Relaxed structures from a DFT study of the aqueous equilibrium [TaCl2(OH)3(H2O)] ⇌ [TaCl2(OH)4]⁻ + H⁺

They can include metastable forms and fragments. Learned potentials proposed many of the starting structures.

A dissolved species (2 Cl, 5 H, 4 O and 1 Ta atoms, singlet), relaxed in B3LYP-D4 in a continuum of water:
12
pbc="F F F"
Ta -0.416 0.733 -0.43
Cl -1.695 -1.146 -1.257
Cl 1.128 1.832 1.072
O -1.645 1.973 -0.521
O 0.512 1.121 -2.061
O -1.112 -0.139 1.524
O 1.216 -1.008 -0.175
H -1.531 -1.015 1.569
H 1.282 0.594 -2.334
H -0.594 -0.032 2.341
H 0.97 -1.944 -0.258
H 1.884 -0.969 0.529

A dissolved species (2 Cl, 3 H, 3 O and 1 Ta atoms, singlet), relaxed in B3LYP-D4 in a continuum of water:
9
pbc="F F F"
Ta 0.428 0.33 0.042
Cl -0.368 0.114 2.298
Cl 0.666 -0.668 -2.129
O 2.267 0.135 0.512
O 0.329 2.032 -0.285
O -1.626 -0.408 -0.31
H 2.669 -0.715 0.763
H -2.366 -0.26 0.305
H -1.998 -0.56 -1.196

A dissolved species (2 Cl, 5 H, 4 O and 1 Ta atoms, singlet), relaxed in B3LYP-D4 in a continuum of water:
12
pbc="F F F"
Ta -0.158 0.117 -0.472
Cl -2.463 -0.692 -0.26
Cl 0.438 -2.268 -0.783
O -0.238 0.467 -2.312
O 1.705 0.397 -0.109
O -0.681 1.851 0.115
O -0.186 -0.431 1.728
H 0.223 0.281 -3.142
H 2.413 -0.259 -0.021
H -0.883 2.204 0.995
H -0.835 -1.052 2.099
H 0.664 -0.615 2.163

A dissolved species (2 Cl, 5 H, 4 O and 1 Ta atoms, singlet), relaxed in B3LYP-D4 in a continuum of water:
12
pbc="F F F"
Ta 0.163 0.891 -0.505
Cl 1.579 -0.476 -1.956
Cl -1.334 1.458 -2.274
O 1.131 2.349 -0.476
O -1.008 1.275 0.979
O -1.019 -1.196 -0.44
O 1.378 -0.171 1.033
H -1.629 0.648 1.382
H -0.664 -1.987 -0.877
H -1.387 -1.503 0.405
H 0.965 -0.28 1.907
H 1.826 -1.009 0.823

A dissolved species with 12 outer waters (2 Cl, 29 H, 16 O and 1 Ta atoms, singlet), relaxed in B3LYP-D4 in a continuum of water:
48
pbc="F F F"
Ta -0.539 -0.511 -1.671
Cl -2.608 -1.861 -1.516
Cl 0.623 -2.685 -2.196
O -0.854 -0.105 -3.47
O 1.23 0.214 -1.449
O -1.369 1.046 -0.963
O -0.396 -1.204 0.411
H -1.422 0.533 -4.006
H 2.147 -0.174 -1.514
H -1.265 1.513 -0.078
H -0.642 -2.119 0.779
H 0.388 -0.905 0.952
O -2.21 0.114 2.2
H -1.747 -0.353 1.476
H -1.864 1.025 2.11
O 1.666 1.926 0.658
H 2.405 2.532 0.5
H 1.524 1.435 -0.189
O 1.73 -0.504 1.862
H 1.564 -0.503 2.817
H 1.846 0.44 1.593
O 3.725 -0.761 -1.51
H 3.622 -1.455 -0.821
H 4.332 -0.109 -1.125
O -1.679 3.321 -2.497
H -0.791 3.615 -2.754
H -1.528 2.487 -1.989
O -0.98 2.456 1.24
H -0.001 2.45 1.14
H -1.298 3.322 0.885
O -2.034 4.657 -0.027
H -1.525 5.482 -0.016
H -1.943 4.312 -0.944
O 2.708 -2.626 0.336
H 2.012 -2.685 -0.348
H 2.413 -1.892 0.921
O -2.338 1.685 -4.663
H -2.183 2.4 -4.002
H -1.979 2.022 -5.498
O -1.509 -1.927 3.914
H -1.719 -1.094 3.428
H -0.707 -1.728 4.421
O -0.957 -3.421 1.626
H -0.104 -3.908 1.734
H -1.132 -2.996 2.5
O 1.493 -4.695 1.768
H 2.038 -4.01 1.314
H 1.858 -4.755 2.664

A dissolved species with 12 outer waters (2 Cl, 29 H, 16 O and 1 Ta atoms, singlet), relaxed in B3LYP-D4 in a continuum of water:
48
pbc="F F F"
Ta -1.35 -0.927 -0.143
Cl -3.631 -1.836 -0.029
Cl -0.601 -3.288 -0.369
O -1.408 -0.641 -2.012
O 0.527 -0.54 0.15
O -1.933 0.817 0.324
O -1.387 -1.356 2.035
H -1.548 0.232 -2.516
H 1.226 -1.178 0.459
H -1.68 1.413 1.087
H -1.986 -0.78 2.6
H -0.512 -1.412 2.51
O 2.473 -0.916 -3.722
H 3.113 -1.612 -3.511
H 1.604 -1.384 -3.813
O 2.174 0.787 -1.609
H 2.292 0.168 -2.375
H 1.508 0.345 -1.033
O -2.882 0.3 3.484
H -3.637 0.52 2.893
H -2.279 1.064 3.346
O 1.277 1.2 2.236
H 1.051 0.738 1.4
H 1.287 0.462 2.876
O -0.005 -2.059 -3.946
H -0.014 -3.001 -3.715
H -0.532 -1.621 -3.238
O 4.186 -0.043 0.123
H 3.555 0.316 -0.549
H 4.972 -0.305 -0.38
O 0.999 -1.437 3.277
H 1.104 -1.994 4.063
H 1.653 -1.762 2.615
O 2.569 -1.983 1.092
H 2.753 -2.845 0.692
H 3.271 -1.36 0.764
O -1.658 1.586 -3.29
H -0.832 2.09 -3.056
H -2.39 2.114 -2.938
O -1.181 2.242 2.436
H -0.222 1.971 2.449
H -1.2 3.21 2.426
O 0.674 2.81 -2.674
H 0.584 3.497 -1.996
H 1.247 2.112 -2.262
O -4.641 1.151 1.444
H -3.868 1.021 0.861
H -4.717 2.113 1.535

A dissolved species with 12 outer waters (2 Cl, 29 H, 16 O and 1 Ta atoms, singlet), relaxed in B3LYP-D4 in a continuum of water:
48
pbc="F F F"
Ta -0.472 1.58 -1.693
Cl -1.607 -0.571 -2.219
Cl 1.075 3.181 -0.728
O -1.913 2.587 -1.793
O 0.187 1.754 -3.47
O -0.799 1.031 0.383
O 1.284 0.085 -1.325
H -1.497 0.389 0.738
H 0.949 1.254 -3.883
H 0.001 0.893 0.98
H 1.036 -0.801 -0.949
H 2.07 0.369 -0.802
O 0.485 2.659 3.74
H 0.831 1.923 3.182
H 1.151 3.36 3.675
O -0.09 -1.832 2.29
H -0.158 -2.507 2.982
H -1.006 -1.482 2.146
O 1.176 0.591 2.055
H 0.918 -0.332 2.28
H 2.021 0.548 1.554
O 3.37 0.683 0.352
H 4.102 0.047 0.38
H 3.789 1.557 0.306
O 2.409 -3.333 -2.116
H 3.263 -2.888 -2.008
H 1.871 -3.04 -1.346
O -1.79 3.095 2.217
H -0.992 3.032 2.796
H -1.536 2.57 1.434
O 2.102 0.315 -4.648
H 2.943 0.356 -4.168
H 1.737 -0.587 -4.453
O 0.893 -2.057 -4.058
H 1.445 -2.526 -3.386
H 0.127 -1.726 -3.557
O -2.42 -0.612 1.581
H -2.906 -0.025 2.216
H -3.092 -1.041 0.998
O -4.117 -1.67 -0.293
H -3.548 -1.421 -1.043
H -4.162 -2.638 -0.331
O -3.547 1.242 3.22
H -3.361 1.106 4.162
H -2.934 1.968 2.937
O 0.587 -2.329 -0.299
H 0.397 -2.239 0.669
H -0.273 -2.516 -0.707

A dissolved species with 12 outer waters (2 Cl, 29 H, 16 O and 1 Ta atoms, singlet), relaxed in B3LYP-D4 in a continuum of water:
48
pbc="F F F"
Ta -1.096 0.467 -0.768
Cl -0.595 -1.803 -1.611
Cl -1.097 2.533 0.531
O -2.854 0.255 -0.887
O -0.708 1.346 -2.398
O -0.886 -0.44 1.174
O 1.23 0.551 -0.475
H -1.186 -1.399 1.309
H 0.139 1.792 -2.697
H 0.018 -0.384 1.612
H 1.817 0.298 -1.241
H 1.564 0.09 0.335
O 2.115 3.207 -0.322
H 1.789 2.278 -0.298
H 1.343 3.733 -0.058
O 1.009 -3.018 2.88
H 1.486 -3.781 2.521
H 0.107 -3.076 2.494
O 1.571 2.543 -3.109
H 2.138 1.74 -3.063
H 1.789 3.016 -2.281
O -4.91 -0.968 0.446
H -4.168 -0.509 -0.017
H -5.504 -0.258 0.734
O 1.604 -0.503 1.97
H 1.578 -1.417 2.342
H 2.009 0.106 2.642
O 2.75 0.09 -2.634
H 3.677 -0.181 -2.56
H 2.32 -0.53 -3.277
O 3.731 3.2 1.929
H 4.636 3.006 1.641
H 3.197 3.223 1.098
O -4.08 -2.659 2.416
H -4.147 -2.207 3.27
H -4.407 -2.003 1.746
O 2.773 1.28 3.633
H 2.154 1.73 4.227
H 3.116 1.989 3.032
O 1.232 -1.418 -4.293
H 1.565 -2.281 -4.587
H 0.554 -1.63 -3.623
O -1.532 -2.916 1.639
H -2.473 -2.887 1.975
H -1.559 -3.445 0.825
O -4.53 0.629 -3.07
H -3.946 0.494 -2.29
H -5.329 0.122 -2.862

A dissolved species (2 Cl, 4 H, 4 O and 1 Ta atoms, charge -1, singlet), relaxed in B3LYP-D4 in a continuum of water:
11
pbc="F F F"
Ta -0.944 0.14 -0.054
Cl -0.3 0.809 -2.353
Cl -0.794 -0.595 2.309
O 1.519 -0.027 0.149
O -0.716 -1.743 -0.601
O -2.695 0.288 -0.195
O -0.491 1.966 0.542
H 0.152 -2.17 -0.629
H 0.425 2.233 0.709
H 1.991 -0.23 -0.675
H 1.851 -0.67 0.797

A dissolved species (2 Cl, 2 H, 3 O and 1 Ta atoms, charge -1, singlet), relaxed in B3LYP-D4 in a continuum of water:
8
pbc="F F F"
Ta 0.127 -0.314 -0.099
Cl 1.169 -1.632 1.699
Cl 2.435 0.486 -0.523
O -0.421 1.467 -0.729
O -0.07 -1.428 -1.44
O -1.577 -0.498 0.825
H 0.101 1.949 -1.387
H -1.765 -0.03 1.654

A dissolved species (2 Cl, 4 H, 4 O and 1 Ta atoms, charge -1, singlet), relaxed in B3LYP-D4 in a continuum of water:
11
pbc="F F F"
Ta 0.007 0.092 -0.03
Cl 0.53 1.304 2.143
Cl -2.02 -0.926 1.129
O 1.607 0.971 -0.694
O -1.274 1.487 -0.471
O -0.315 -0.767 -1.744
O 0.88 -1.494 0.696
H 2.163 1.544 -0.145
H -2.198 1.574 -0.201
H 0.126 -1.608 -1.945
H 0.494 -2.177 1.261

A dissolved species (2 Cl, 4 H, 4 O and 1 Ta atoms, charge -1, singlet), relaxed in B3LYP-D4 in a continuum of water:
11
pbc="F F F"
Ta -0.32 -0.226 -0.533
Cl -1.432 -1.96 0.843
Cl -0.73 1.416 1.569
O -1.969 0.548 -1.218
O 0.037 -1.266 -1.914
O 1.006 1.158 -0.975
O 1.395 -0.978 0.743
H -2.403 1.219 -0.668
H 1.071 1.887 -0.338
H 2.125 -0.358 0.91
H 1.219 -1.44 1.58

A dissolved species (2 Cl, 2 H, 3 O and 1 Ta atoms, charge -1, singlet), relaxed in B3LYP-D4 in a continuum of water:
8
pbc="F F F"
Ta -0.285 -0.245 0.086
Cl -1.534 1.53 -1.092
Cl 1.666 -1.415 1.049
O -1.58 -1.363 0.482
O 0.364 -0.816 -1.668
O -0.177 0.978 1.609
H 0.46 1.705 1.677
H 1.085 -0.375 -2.142

A dissolved species with 12 outer waters (2 Cl, 28 H, 16 O and 1 Ta atoms, charge -1, singlet), relaxed in B3LYP-D4 in a continuum of water:
47
pbc="F F F"
Ta -0.466 0.337 -0.895
Cl -0.716 0.406 1.827
Cl -2.694 -0.884 -0.872
O 1.205 1.234 -0.527
O -1.585 1.901 -0.808
O -0.23 0.31 -2.764
O 0.235 -1.474 -0.529
H 1.423 1.786 0.263
H -2.473 2.114 -0.402
H 0.541 -0.138 -3.246
H -0.263 -2.212 -0.095
O 1.458 2.743 1.739
H 0.897 2.129 2.251
H 2.273 2.857 2.253
O -2.706 4.893 1.429
H -2.59 4.822 2.389
H -1.811 4.704 1.046
O 3.419 0.084 -1.786
H 3.429 -0.697 -1.19
H 2.694 0.624 -1.398
O -1.232 -3.471 0.592
H -2.059 -3.046 0.306
H -1.14 -3.223 1.544
O -0.372 4.233 0.154
H 0.317 3.886 0.755
H -0.734 3.423 -0.272
O 1.839 -0.856 -3.866
H 1.601 -1.771 -3.577
H 2.495 -0.55 -3.193
O -3.881 2.615 0.349
H -3.976 1.962 1.08
H -3.553 3.438 0.784
O 2.848 -2.034 -0.029
H 1.887 -1.807 -0.133
H 3.044 -1.936 0.915
O 3.051 -4.381 -1.427
H 3.088 -3.576 -0.854
H 3.864 -4.352 -1.954
O 0.886 -3.174 -2.74
H 1.634 -3.684 -2.354
H 0.59 -2.598 -2.003
O -0.831 -2.503 3.143
H 0.041 -2.761 3.479
H -0.71 -1.585 2.818
O -3.867 0.664 2.335
H -2.902 0.521 2.236
H -3.97 1.025 3.229

A dissolved species with 12 outer waters (2 Cl, 28 H, 16 O and 1 Ta atoms, charge -1, singlet), relaxed in B3LYP-D4 in a continuum of water:
47
pbc="F F F"
Ta -0.948 0.206 1.03
Cl -0.592 0.633 3.586
Cl -2.996 -1.241 1.768
O 0.616 1.287 0.753
O -2.24 1.621 1.08
O -1.259 -0.192 -0.821
O 0.02 -1.463 1.384
H 1.489 1.245 1.226
H -3.125 1.718 1.513
H -0.815 -0.972 -1.289
H -0.238 -2.21 1.969
O 2.685 -1.547 0.966
H 1.708 -1.578 1.154
H 3.063 -2.339 1.376
O -4.624 1.624 2.384
H -4.234 1.745 3.285
H -4.688 0.659 2.286
O 2.506 -1.206 -1.806
H 2.656 -1.381 -0.851
H 2.306 -0.24 -1.842
O 3.123 1.013 1.685
H 3.112 0.034 1.531
H 3.362 1.14 2.616
O 1.852 1.495 -1.718
H 2.702 1.908 -1.44
H 1.349 1.423 -0.873
O -3.256 1.937 4.742
H -2.423 1.51 4.442
H -3.567 1.384 5.476
O -0.055 -2.169 -2.05
H 0.89 -1.874 -2.015
H -0.3 -2.161 -3.007
O -1.048 -3.435 2.997
H -0.834 -3.314 3.935
H -1.872 -2.925 2.862
O 4.169 2.419 -0.469
H 3.912 1.923 0.343
H 4.984 1.993 -0.775
O -0.754 1.737 -2.778
H -1.037 1.096 -2.087
H 0.204 1.836 -2.605
O -1.051 0.558 -5.205
H -1.929 0.806 -5.531
H -0.965 1.007 -4.322
O -0.82 -2.112 -4.696
H -0.907 -1.15 -4.925
H -0.129 -2.45 -5.285

A dissolved species with 12 outer waters (2 Cl, 28 H, 16 O and 1 Ta atoms, charge -1, singlet), relaxed in B3LYP-D4 in a continuum of water:
47
pbc="F F F"
Ta 0.033 1.787 0.252
Cl 0.824 2.449 -2.048
Cl -0.158 0.988 2.58
O 2.308 0.926 0.461
O -0.231 -0.026 -0.433
O -1.62 2.399 0.07
O 0.923 3.416 0.906
H 0.451 -0.7 -0.677
H 1.871 3.467 1.157
H 2.729 0.748 -0.415
H 2.384 0.056 0.936
O 2.557 -1.579 1.483
H 1.799 -1.894 2.047
H 3.37 -1.87 1.922
O 3.605 3.066 1.625
H 4.26 3.435 1.013
H 3.337 2.207 1.226
O -0.325 5.852 0.814
H 0.147 4.983 0.847
H 0.379 6.508 0.704
O -3.261 1.523 -2.013
H -2.73 1.843 -1.247
H -2.587 1.173 -2.638
O 0.347 -2.252 2.855
H -0.214 -2.797 2.252
H -0.036 -1.357 2.812
O -2.436 -1.386 0.464
H -1.684 -0.854 0.108
H -3.182 -1.247 -0.165
O -1.283 -3.677 1.134
H -1.772 -2.872 0.797
H -0.806 -4.031 0.368
O 1.677 -1.884 -1.133
H 2.071 -1.936 -0.234
H 2.267 -1.26 -1.603
O -3.022 -5.49 2.3
H -3.755 -5.617 1.679
H -2.423 -4.85 1.849
O -1.219 0.517 -3.661
H -1.07 -0.402 -3.39
H -0.506 1.019 -3.218
O -4.522 -0.763 -1.246
H -4.583 -1.32 -2.037
H -4.105 0.083 -1.559
O 3.25 0.292 -2.05
H 2.762 0.953 -2.572
H 4.177 0.372 -2.323

A dissolved species with 12 outer waters (2 Cl, 28 H, 16 O and 1 Ta atoms, charge -1, singlet), relaxed in B3LYP-D4 in a continuum of water:
47
pbc="F F F"
Ta -1.385 -0.384 0.202
Cl -0.961 -0.097 -2.212
Cl -1.306 -0.738 2.634
O 0.979 -0.704 0.131
O -1.336 -2.349 -0.005
O -3.147 -0.111 0.027
O -0.777 1.444 0.565
H -0.667 -2.906 0.467
H -0.212 2.063 0.042
H 1.311 -1.546 -0.269
H 1.508 -0.539 0.957
O 0.813 2.075 2.771
H 0.141 1.799 2.105
H 1.221 2.871 2.358
O 0.667 3.191 -0.933
H 1.258 2.513 -1.339
H -0.084 3.357 -1.554
O 1.803 -3.004 -1.113
H 2.615 -3.031 -1.64
H 1.057 -3.21 -1.729
O 1.779 -2.651 3.371
H 1.986 -1.73 3.087
H 2.638 -3.047 3.578
O -1.616 3.583 -2.419
H -2.341 3.132 -1.918
H -1.557 3.095 -3.254
O -3.673 2.426 -0.972
H -4.5 2.367 -1.473
H -3.52 1.514 -0.623
O 0.575 -3.929 1.217
H 0.996 -3.477 1.986
H 1.194 -3.775 0.474
O 1.821 4.238 1.329
H 1.379 3.98 0.486
H 1.425 5.088 1.572
O 2.319 -0.114 2.396
H 1.834 0.733 2.611
H 3.248 0.131 2.274
O -0.586 -3.457 -2.401
H -0.705 -2.768 -3.073
H -0.98 -3.061 -1.584
O -4.555 -1.904 -1.53
H -4.057 -1.265 -0.967
H -3.892 -2.564 -1.782
O 2.299 1.088 -1.619
H 3.162 1.217 -1.198
H 1.828 0.453 -1.033
